Relaxed structures: Pa-3 RuTe2(100) on F-43m CdTe(100)

1 cell of RuTe2(100) on 2 of CdTe(100), with [001] along [001]; the film is strained by +1.7% and +1.7% in the plane and −0.6% along its normal. The learned potential PET-MAD placed the film on the substrate, for up to three pairs of terminations. DFT then relaxed up to 6 Å on each side of the interface, with the rest of the substrate held and the rest of the film rigid, and the same atoms of each slab alone.

The interface (14 Cd, 14 Ru and 42 Te atoms), relaxed in r2SCAN+rVV10:
70
Lattice="4.6152 4.6152 0 -4.6152 4.6152 0 0 0 56" pbc="T T F"
Te -0.323 2.311 6.921
Cd 2.305 2.304 6.885
Te 0.319 6.923 6.917
Cd 0 0.001 8.597
Cd 0 4.618 8.601
Te -2.309 4.63 10.248
Te 2.308 4.602 10.247
Cd -2.308 2.308 11.873
Cd 2.308 2.308 11.873
Te 0 2.308 13.504
Te 0 6.923 13.504
Cd 0 0 15.136
Cd 0 4.615 15.136
Te -2.308 4.615 16.768
Te 2.308 4.615 16.768
Cd -2.308 2.308 18.399
Cd 2.308 2.308 18.399
Te 0 2.308 20.031
Te 0 6.923 20.031
Cd 0 0 21.663
Cd 0 4.615 21.663
Te -2.289 4.504 23.258
Te 2.275 4.75 23.341
Cd -2.076 6.862 24.712
Cd -2.119 2.579 25.35
Cd 0.769 4.662 26.082
Te 0.338 1.896 26.551
Te -0.1 7.406 26.602
Te -1.398 4.293 28.452
Te 2.076 5.456 28.554
Ru -0.301 1.974 29.236
Ru -0.244 6.526 29.24
Te 2.057 3.048 29.978
Te -3.757 4.277 29.982
Te -1.41 1.977 31.615
Te -0.242 5.412 31.608
Ru -2.552 4.278 32.394
Ru 2.065 4.272 32.394
Te 0.94 1.967 33.199
Te -0.244 7.761 33.196
Te -1.38 4.269 34.784
Te 2.061 5.445 34.788
Ru -0.244 1.965 35.584
Ru -0.245 6.576 35.585
Te 2.067 3.097 36.384
Te -3.724 4.271 36.384
Te -1.416 1.964 37.975
Te -0.242 5.404 37.976
Ru -2.551 4.271 38.774
Ru 2.066 4.271 38.775
Te 0.929 1.963 39.572
Te -0.247 7.751 39.573
Te -1.38 4.269 41.162
Te 2.061 5.445 41.166
Ru -0.244 1.965 41.962
Ru -0.245 6.576 41.963
Te 2.067 3.097 42.762
Te -3.724 4.271 42.761
Te -1.416 1.964 44.352
Te -0.242 5.404 44.354
Ru -2.554 4.273 45.147
Ru 2.068 4.265 45.148
Te 0.961 1.965 45.912
Te -0.239 7.783 45.911
Te -1.352 4.287 47.629
Te 2.085 5.472 47.631
Ru -0.132 1.957 48.184
Ru -0.247 6.686 48.182
Te 2.075 3.023 49.103
Te -3.798 4.279 49.105

The strained slab of Pa-3 RuTe2(100) alone (14 Ru and 28 Te atoms), relaxed in r2SCAN+rVV10:
42
Lattice="4.6152 4.6152 0 -4.6152 4.6152 0 0 0 34.56" pbc="T T F"
Te -1.264 4.286 6.966
Te 2.085 5.552 6.966
Ru -0.317 1.977 7.867
Ru -0.224 6.499 7.866
Te 2.068 3.081 8.448
Te -3.736 4.27 8.447
Te -1.433 1.957 10.125
Te -0.245 5.384 10.125
Ru -2.55 4.265 10.891
Ru 2.064 4.267 10.892
Te 0.934 1.953 11.7
Te -0.249 7.749 11.7
Te -1.383 4.258 13.289
Te 2.057 5.434 13.293
Ru -0.247 1.954 14.089
Ru -0.249 6.565 14.091
Te 2.063 3.086 14.889
Te -3.728 4.259 14.889
Te -1.42 1.952 16.48
Te -0.246 5.393 16.481
Ru -2.555 4.259 17.279
Ru 2.062 4.26 17.28
Te 0.926 1.952 18.077
Te -0.251 7.74 18.078
Te -1.383 4.258 19.667
Te 2.057 5.434 19.671
Ru -0.247 1.954 20.467
Ru -0.249 6.565 20.468
Te 2.063 3.086 21.267
Te -3.728 4.259 21.267
Te -1.42 1.952 22.858
Te -0.246 5.393 22.859
Ru -2.558 4.261 23.652
Ru 2.064 4.253 23.653
Te 0.957 1.954 24.417
Te -0.243 7.772 24.416
Te -1.356 4.276 26.134
Te 2.081 5.46 26.136
Ru -0.136 1.945 26.689
Ru -0.251 6.674 26.687
Te 2.071 3.012 27.608
Te -3.802 4.267 27.61

The interface (14 Cd, 14 Ru and 42 Te atoms), relaxed in r2SCAN+rVV10:
70
Lattice="4.6152 4.6152 0 -4.6152 4.6152 0 0 0 60.48" pbc="T T F"
Te -0.024 2.299 7.737
Cd 0.002 0.595 9.807
Cd 0.013 4.02 9.797
Te -2.304 4.622 11.321
Te 2.309 4.622 11.333
Cd -2.283 6.926 12.977
Cd 2.286 6.935 12.978
Te 0 2.308 14.599
Te 0 6.923 14.599
Cd 0 0 16.23
Cd 0 4.615 16.23
Te -2.308 4.615 17.862
Te 2.308 4.615 17.862
Cd -2.308 2.308 19.494
Cd 2.308 2.308 19.494
Te 0 2.308 21.126
Te 0 6.923 21.126
Cd 0 0 22.757
Cd 0 4.615 22.757
Te -2.308 4.615 24.389
Te 2.308 4.615 24.389
Cd 2.246 6.941 25.948
Cd -2.235 6.936 26.08
Te -0.078 2.158 27.546
Te 0.103 6.707 27.712
Cd -4.325 4.43 29.218
Cd -0.234 4.177 29.427
Te -2.212 5.83 30.419
Te 3.911 4.855 32.102
Te 0.602 3.616 32.181
Ru -3.046 5.896 32.946
Ru 1.609 5.858 33.027
Te -1.898 3.608 33.617
Te -0.708 7.028 33.656
Te 0.415 1.319 35.291
Te 1.589 4.741 35.31
Ru -0.722 3.62 36.062
Ru -0.726 8.245 36.06
Te -1.856 5.928 36.87
Te 1.581 7.118 36.873
Te 0.444 3.62 38.461
Te 3.885 4.796 38.465
Ru -3.035 5.931 39.261
Ru 1.579 5.927 39.262
Te -1.9 3.621 40.06
Te -0.724 7.063 40.061
Te 0.408 1.314 41.651
Te 1.582 4.755 41.653
Ru -0.727 3.621 42.451
Ru -0.726 8.237 42.451
Te -1.862 5.929 43.249
Te 1.577 7.102 43.25
Te 0.444 3.62 44.839
Te 3.885 4.796 44.843
Ru -3.035 5.931 45.639
Ru 1.579 5.927 45.64
Te -1.9 3.621 46.438
Te -0.724 7.063 46.439
Te 0.408 1.314 48.029
Te 1.582 4.755 48.031
Ru -0.73 3.623 48.824
Ru -0.723 8.231 48.825
Te -1.831 5.931 49.589
Te 1.585 7.134 49.588
Te 0.472 3.638 51.305
Te 3.908 4.822 51.308
Ru -2.923 5.923 51.861
Ru 1.577 6.036 51.859
Te -1.974 3.63 52.782
Te -0.717 6.989 52.78
